Relaxed structures from a DFT study of NH3 adsorbed on bare Ni(111)

They can include metastable forms and reference structures, such as a clean host or a free molecule. Learned potentials proposed many of the starting structures, and made any amorphous part.

A slab (H3NNi64, net moment 50 μB), relaxed in r2SCAN+rVV10 with the first 32 atoms held:
68
Lattice="9.8011 0 0 -4.9006 8.488 0 0 0 23" pbc="T T F"
Ni 0 1.415 5
Ni 2.45 1.415 5
Ni 4.901 1.415 5
Ni 7.351 1.415 5
Ni -1.225 3.537 5
Ni 1.225 3.537 5
Ni 3.675 3.537 5
Ni 6.126 3.537 5
Ni -2.45 5.659 5
Ni 0 5.659 5
Ni 2.45 5.659 5
Ni 4.901 5.659 5
Ni -3.675 7.781 5
Ni -1.225 7.781 5
Ni 1.225 7.781 5
Ni 3.675 7.781 5
Ni 1.225 0.707 7.001
Ni 3.675 0.707 7.001
Ni 6.126 0.707 7.001
Ni 8.576 0.707 7.001
Ni 0 2.829 7.001
Ni 2.45 2.829 7.001
Ni 4.901 2.829 7.001
Ni 7.351 2.829 7.001
Ni -1.225 4.951 7.001
Ni 1.225 4.951 7.001
Ni 3.675 4.951 7.001
Ni 6.126 4.951 7.001
Ni -2.45 7.073 7.001
Ni 0 7.073 7.001
Ni 2.45 7.073 7.001
Ni 4.901 7.073 7.001
Ni -1.21 2.116 8.986
Ni 1.235 2.116 8.987
Ni 3.688 2.115 8.991
Ni 6.138 2.115 8.991
Ni -2.435 4.237 8.986
Ni 2.46 4.238 8.986
Ni 4.913 4.236 8.991
Ni 0.013 4.251 9.017
Ni -3.661 6.359 8.987
Ni -1.201 6.352 9.015
Ni 1.226 6.35 9.016
Ni 3.686 6.36 8.986
Ni -4.888 8.48 8.992
Ni -2.437 8.478 8.987
Ni 0.013 8.477 8.986
Ni 2.463 8.477 8.986
Ni 0.02 1.402 10.975
Ni 2.47 1.402 10.977
Ni 4.92 1.405 10.977
Ni 7.371 1.403 10.977
Ni -1.218 3.507 10.958
Ni 1.258 3.507 10.959
Ni 3.698 3.523 10.977
Ni 6.144 3.524 10.977
Ni -2.452 5.644 10.959
Ni 2.492 5.645 10.959
Ni 4.921 5.647 10.977
Ni -3.656 7.769 10.975
Ni -1.213 7.789 10.959
Ni 1.254 7.789 10.958
Ni 3.696 7.769 10.975
Ni 0.02 5.647 11.141
N 0.024 5.645 13.165
H 0.003 4.695 13.524
H -0.788 6.138 13.527
H 0.857 6.101 13.524

A slab (H3NNi64, net moment 50 μB), relaxed in r2SCAN+rVV10 with the first 32 atoms held:
68
Lattice="9.8011 0 0 -4.9006 8.488 0 0 0 23" pbc="T T F"
Ni 0 1.415 5
Ni 2.45 1.415 5
Ni 4.901 1.415 5
Ni 7.351 1.415 5
Ni -1.225 3.537 5
Ni 1.225 3.537 5
Ni 3.675 3.537 5
Ni 6.126 3.537 5
Ni -2.45 5.659 5
Ni 0 5.659 5
Ni 2.45 5.659 5
Ni 4.901 5.659 5
Ni -3.675 7.781 5
Ni -1.225 7.781 5
Ni 1.225 7.781 5
Ni 3.675 7.781 5
Ni 1.225 0.707 7.001
Ni 3.675 0.707 7.001
Ni 6.126 0.707 7.001
Ni 8.576 0.707 7.001
Ni 0 2.829 7.001
Ni 2.45 2.829 7.001
Ni 4.901 2.829 7.001
Ni 7.351 2.829 7.001
Ni -1.225 4.951 7.001
Ni 1.225 4.951 7.001
Ni 3.675 4.951 7.001
Ni 6.126 4.951 7.001
Ni -2.45 7.073 7.001
Ni 0 7.073 7.001
Ni 2.45 7.073 7.001
Ni 4.901 7.073 7.001
Ni -1.21 2.116 8.986
Ni 1.235 2.116 8.986
Ni 3.688 2.115 8.991
Ni 6.138 2.115 8.991
Ni -2.435 4.237 8.987
Ni 2.46 4.238 8.987
Ni 4.913 4.236 8.991
Ni 0.013 4.251 9.016
Ni -3.661 6.359 8.987
Ni -1.201 6.352 9.015
Ni 1.226 6.351 9.016
Ni 3.686 6.36 8.986
Ni -4.888 8.48 8.992
Ni -2.437 8.478 8.987
Ni 0.013 8.478 8.987
Ni 2.463 8.478 8.986
Ni 0.02 1.402 10.975
Ni 2.47 1.403 10.977
Ni 4.92 1.405 10.977
Ni 7.371 1.403 10.977
Ni -1.217 3.508 10.959
Ni 1.257 3.507 10.958
Ni 3.698 3.523 10.977
Ni 6.143 3.524 10.977
Ni -2.452 5.645 10.958
Ni 2.492 5.645 10.96
Ni 4.921 5.647 10.977
Ni -3.656 7.769 10.975
Ni -1.214 7.788 10.96
Ni 1.254 7.788 10.957
Ni 3.696 7.769 10.975
Ni 0.02 5.647 11.142
N 0.022 5.646 13.166
H 0.769 5.057 13.525
H -0.86 5.295 13.527
H 0.159 6.586 13.526

A slab (H3NNi64, net moment 50 μB), relaxed in r2SCAN+rVV10 with the first 32 atoms held:
68
Lattice="9.8011 0 0 -4.9006 8.488 0 0 0 23" pbc="T T F"
Ni 0 1.415 5
Ni 2.45 1.415 5
Ni 4.901 1.415 5
Ni 7.351 1.415 5
Ni -1.225 3.537 5
Ni 1.225 3.537 5
Ni 3.675 3.537 5
Ni 6.126 3.537 5
Ni -2.45 5.659 5
Ni 0 5.659 5
Ni 2.45 5.659 5
Ni 4.901 5.659 5
Ni -3.675 7.781 5
Ni -1.225 7.781 5
Ni 1.225 7.781 5
Ni 3.675 7.781 5
Ni 1.225 0.707 7.001
Ni 3.675 0.707 7.001
Ni 6.126 0.707 7.001
Ni 8.576 0.707 7.001
Ni 0 2.829 7.001
Ni 2.45 2.829 7.001
Ni 4.901 2.829 7.001
Ni 7.351 2.829 7.001
Ni -1.225 4.951 7.001
Ni 1.225 4.951 7.001
Ni 3.675 4.951 7.001
Ni 6.126 4.951 7.001
Ni -2.45 7.073 7.001
Ni 0 7.073 7.001
Ni 2.45 7.073 7.001
Ni 4.901 7.073 7.001
Ni -1.212 2.114 8.992
Ni 1.238 2.112 8.987
Ni 3.689 2.111 8.986
Ni 6.138 2.111 8.986
Ni -2.435 4.238 8.986
Ni 0.01 4.238 8.987
Ni 2.463 4.236 8.991
Ni 4.913 4.237 8.991
Ni -3.66 6.36 8.986
Ni -1.212 6.373 9.017
Ni 1.235 6.36 8.986
Ni 3.688 6.358 8.991
Ni -4.886 8.481 8.987
Ni -2.426 8.474 9.015
Ni 0.001 8.473 9.016
Ni 2.461 8.482 8.987
Ni 0.02 1.403 10.976
Ni 2.462 1.423 10.959
Ni 4.929 1.423 10.958
Ni 7.371 1.403 10.975
Ni -1.205 3.524 10.976
Ni 1.245 3.525 10.977
Ni 3.695 3.527 10.977
Ni 6.146 3.525 10.977
Ni -2.443 5.629 10.958
Ni 0.033 5.629 10.959
Ni 2.473 5.645 10.977
Ni 4.918 5.646 10.977
Ni -3.677 7.766 10.959
Ni 1.267 7.767 10.959
Ni 3.696 7.769 10.977
Ni -1.205 7.769 11.141
N -1.203 7.767 13.165
H -1.257 6.818 13.524
H -0.353 8.193 13.525
H -1.996 8.289 13.527

A slab (H3NNi64, net moment 50 μB), relaxed in r2SCAN+rVV10 with the first 32 atoms held:
68
Lattice="9.8011 0 0 -4.9006 8.488 0 0 0 23" pbc="T T F"
Ni 0 1.415 5
Ni 2.45 1.415 5
Ni 4.901 1.415 5
Ni 7.351 1.415 5
Ni -1.225 3.537 5
Ni 1.225 3.537 5
Ni 3.675 3.537 5
Ni 6.126 3.537 5
Ni -2.45 5.659 5
Ni 0 5.659 5
Ni 2.45 5.659 5
Ni 4.901 5.659 5
Ni -3.675 7.781 5
Ni -1.225 7.781 5
Ni 1.225 7.781 5
Ni 3.675 7.781 5
Ni 1.225 0.707 7.001
Ni 3.675 0.707 7.001
Ni 6.126 0.707 7.001
Ni 8.576 0.707 7.001
Ni 0 2.829 7.001
Ni 2.45 2.829 7.001
Ni 4.901 2.829 7.001
Ni 7.351 2.829 7.001
Ni -1.225 4.951 7.001
Ni 1.225 4.951 7.001
Ni 3.675 4.951 7.001
Ni 6.126 4.951 7.001
Ni -2.45 7.073 7.001
Ni 0 7.073 7.001
Ni 2.45 7.073 7.001
Ni 4.901 7.073 7.001
Ni -1.213 2.115 8.992
Ni 1.237 2.113 8.988
Ni 3.688 2.112 8.986
Ni 6.137 2.112 8.986
Ni -2.436 4.239 8.986
Ni 0.009 4.239 8.986
Ni 2.462 4.237 8.991
Ni 4.912 4.237 8.991
Ni -3.661 6.36 8.986
Ni -1.213 6.373 9.016
Ni 1.233 6.361 8.986
Ni 3.687 6.359 8.991
Ni -4.887 8.482 8.987
Ni -2.426 8.474 9.017
Ni 0 8.473 9.016
Ni 2.459 8.482 8.986
Ni 0.018 1.404 10.975
Ni 2.46 1.424 10.959
Ni 4.928 1.424 10.958
Ni 7.37 1.404 10.976
Ni -1.206 3.525 10.976
Ni 1.243 3.526 10.977
Ni 3.694 3.529 10.977
Ni 6.145 3.525 10.977
Ni -2.445 5.63 10.958
Ni 0.031 5.631 10.959
Ni 2.47 5.647 10.977
Ni 4.916 5.646 10.977
Ni -3.679 7.767 10.959
Ni 1.264 7.768 10.959
Ni 3.693 7.77 10.977
Ni -1.209 7.771 11.142
N -1.203 7.766 13.167
H -1.198 6.814 13.523
H -2.026 8.236 13.534
H -0.381 8.242 13.526

A slab (H3NNi64, net moment 39.5 μB), relaxed in rev-vdW-DF2 with the first 32 atoms held:
68
Lattice="9.8913 0 0 -4.9457 8.5661 0 0 0 23.2116" pbc="T T F"
Ni 0 1.428 5.046
Ni 2.472 1.428 5.046
Ni 4.946 1.428 5.046
Ni 7.419 1.428 5.046
Ni -1.236 3.57 5.046
Ni 1.236 3.57 5.046
Ni 3.709 3.57 5.046
Ni 6.182 3.57 5.046
Ni -2.473 5.711 5.046
Ni 0 5.711 5.046
Ni 2.473 5.711 5.046
Ni 4.946 5.711 5.046
Ni -3.709 7.853 5.046
Ni -1.236 7.853 5.046
Ni 1.236 7.853 5.046
Ni 3.709 7.853 5.046
Ni 1.236 0.714 7.065
Ni 3.709 0.714 7.065
Ni 6.182 0.714 7.065
Ni 8.655 0.714 7.065
Ni 0 2.855 7.065
Ni 2.472 2.855 7.065
Ni 4.946 2.855 7.065
Ni 7.419 2.855 7.065
Ni -1.236 4.997 7.065
Ni 1.236 4.997 7.065
Ni 3.709 4.997 7.065
Ni 6.182 4.997 7.065
Ni -2.473 7.138 7.065
Ni 0 7.138 7.065
Ni 2.473 7.138 7.065
Ni 4.946 7.138 7.065
Ni -1.23 2.139 9.073
Ni 1.238 2.14 9.073
Ni 3.713 2.139 9.078
Ni 6.187 2.138 9.078
Ni -2.468 4.281 9.072
Ni 0.005 4.296 9.103
Ni 2.477 4.28 9.072
Ni 4.95 4.281 9.078
Ni -3.702 6.423 9.074
Ni -1.218 6.414 9.104
Ni 1.227 6.413 9.103
Ni 3.712 6.423 9.072
Ni -4.941 8.563 9.077
Ni -2.469 8.561 9.073
Ni 0.005 8.563 9.072
Ni 2.478 8.56 9.074
Ni 0.004 1.424 11.075
Ni 2.476 1.425 11.076
Ni 4.95 1.428 11.076
Ni 7.424 1.424 11.077
Ni -1.245 3.551 11.057
Ni 1.254 3.55 11.06
Ni 3.716 3.565 11.077
Ni 6.183 3.565 11.076
Ni -2.489 5.706 11.06
Ni 2.498 5.705 11.057
Ni 4.95 5.709 11.076
Ni -3.707 7.851 11.076
Ni -1.241 7.869 11.057
Ni 1.247 7.867 11.059
Ni 3.714 7.85 11.075
Ni 0.004 5.708 11.246
N 0.008 5.706 13.256
H -0.665 5.021 13.615
H 0.938 5.464 13.613
H -0.247 6.631 13.616

A slab (H3NNi64, net moment 39.6 μB), relaxed in vdW-DF2 with the first 32 atoms held:
68
Lattice="10.2343 0 0 -5.1172 8.8632 0 0 0 24.0166" pbc="T T F"
Ni 0 1.478 5.221
Ni 2.558 1.478 5.221
Ni 5.118 1.478 5.221
Ni 7.676 1.478 5.221
Ni -1.279 3.693 5.221
Ni 1.279 3.693 5.221
Ni 3.837 3.693 5.221
Ni 6.397 3.693 5.221
Ni -2.558 5.909 5.221
Ni 0 5.909 5.221
Ni 2.558 5.909 5.221
Ni 5.118 5.909 5.221
Ni -3.837 8.125 5.221
Ni -1.279 8.125 5.221
Ni 1.279 8.125 5.221
Ni 3.837 8.125 5.221
Ni 1.279 0.738 7.31
Ni 3.837 0.738 7.31
Ni 6.397 0.738 7.31
Ni 8.955 0.738 7.31
Ni 0 2.954 7.31
Ni 2.558 2.954 7.31
Ni 5.118 2.954 7.31
Ni 7.676 2.954 7.31
Ni -1.279 5.17 7.31
Ni 1.279 5.17 7.31
Ni 3.837 5.17 7.31
Ni 6.397 5.17 7.31
Ni -2.558 7.386 7.31
Ni 0 7.386 7.31
Ni 2.558 7.386 7.31
Ni 5.118 7.386 7.31
Ni 0 0 9.39
Ni -1.276 2.217 9.386
Ni 1.276 2.217 9.385
Ni 3.837 2.216 9.391
Ni 6.397 2.215 9.392
Ni -2.557 4.432 9.384
Ni 2.557 4.432 9.384
Ni 5.117 4.432 9.391
Ni 0 4.451 9.427
Ni -3.835 6.649 9.385
Ni -1.263 6.638 9.428
Ni 1.262 6.637 9.427
Ni 3.835 6.649 9.385
Ni -2.559 8.859 9.386
Ni 0 8.861 9.384
Ni 2.559 8.86 9.386
Ni -1.298 3.675 11.44
Ni 1.293 3.673 11.441
Ni -2.589 5.907 11.441
Ni 2.582 5.907 11.441
Ni 1.285 8.149 11.439
Ni -1.293 8.151 11.441
Ni -0.003 1.477 11.459
Ni 2.554 1.478 11.46
Ni 5.114 1.484 11.46
Ni 7.674 1.478 11.461
Ni 3.838 3.692 11.461
Ni 6.389 3.692 11.46
Ni 5.114 5.912 11.46
Ni -3.843 8.127 11.46
Ni 3.836 8.127 11.459
Ni -0.004 5.911 11.669
N -0.002 5.91 13.767
H 0.052 4.959 14.13
H -0.854 6.339 14.129
H 0.794 6.433 14.13

A slab (H3NNi64, net moment 41.7 μB), relaxed in RPBE with the first 32 atoms held:
68
Lattice="10.0491 0 0 -5.0245 8.7028 0 0 0 23.5819" pbc="T T F"
Ni 0 1.451 5.126
Ni 2.512 1.451 5.126
Ni 5.025 1.451 5.126
Ni 7.537 1.451 5.126
Ni -1.256 3.627 5.126
Ni 1.256 3.627 5.126
Ni 3.768 3.627 5.126
Ni 6.281 3.627 5.126
Ni -2.512 5.802 5.126
Ni 0 5.802 5.126
Ni 2.512 5.802 5.126
Ni 5.025 5.802 5.126
Ni -3.768 7.978 5.126
Ni -1.256 7.978 5.126
Ni 1.256 7.978 5.126
Ni 3.768 7.978 5.126
Ni 1.256 0.725 7.178
Ni 3.768 0.725 7.178
Ni 6.281 0.725 7.178
Ni 8.793 0.725 7.178
Ni 0 2.901 7.178
Ni 2.512 2.901 7.178
Ni 5.025 2.901 7.178
Ni 7.537 2.901 7.178
Ni -1.256 5.076 7.178
Ni 1.256 5.076 7.178
Ni 3.768 5.076 7.178
Ni 6.281 5.076 7.178
Ni -2.512 7.252 7.178
Ni 0 7.252 7.178
Ni 2.512 7.252 7.178
Ni 5.025 7.252 7.178
Ni -1.247 2.173 9.214
Ni 1.26 2.173 9.215
Ni 3.774 2.172 9.219
Ni 6.288 2.171 9.22
Ni -2.505 4.348 9.213
Ni 2.518 4.348 9.213
Ni 5.031 4.348 9.219
Ni -3.759 6.524 9.215
Ni 3.773 6.524 9.214
Ni -5.018 8.699 9.218
Ni -2.506 8.696 9.215
Ni 0.007 8.698 9.213
Ni 2.519 8.696 9.215
Ni 0.007 4.365 9.251
Ni -1.235 6.514 9.251
Ni 1.247 6.514 9.251
Ni 0.008 1.444 11.243
Ni 2.519 1.445 11.245
Ni 5.033 1.449 11.245
Ni 7.546 1.445 11.245
Ni -1.261 3.604 11.225
Ni 1.279 3.604 11.229
Ni 3.78 3.619 11.246
Ni 6.286 3.619 11.245
Ni -2.526 5.793 11.228
Ni 2.544 5.793 11.226
Ni 5.033 5.798 11.245
Ni -3.761 7.973 11.244
Ni -1.257 7.994 11.226
Ni 1.272 7.992 11.227
Ni 3.778 7.973 11.243
Ni 0.007 5.797 11.45
N 0.008 5.797 13.52
H -0.677 5.131 13.885
H 0.928 5.536 13.884
H -0.225 6.723 13.885
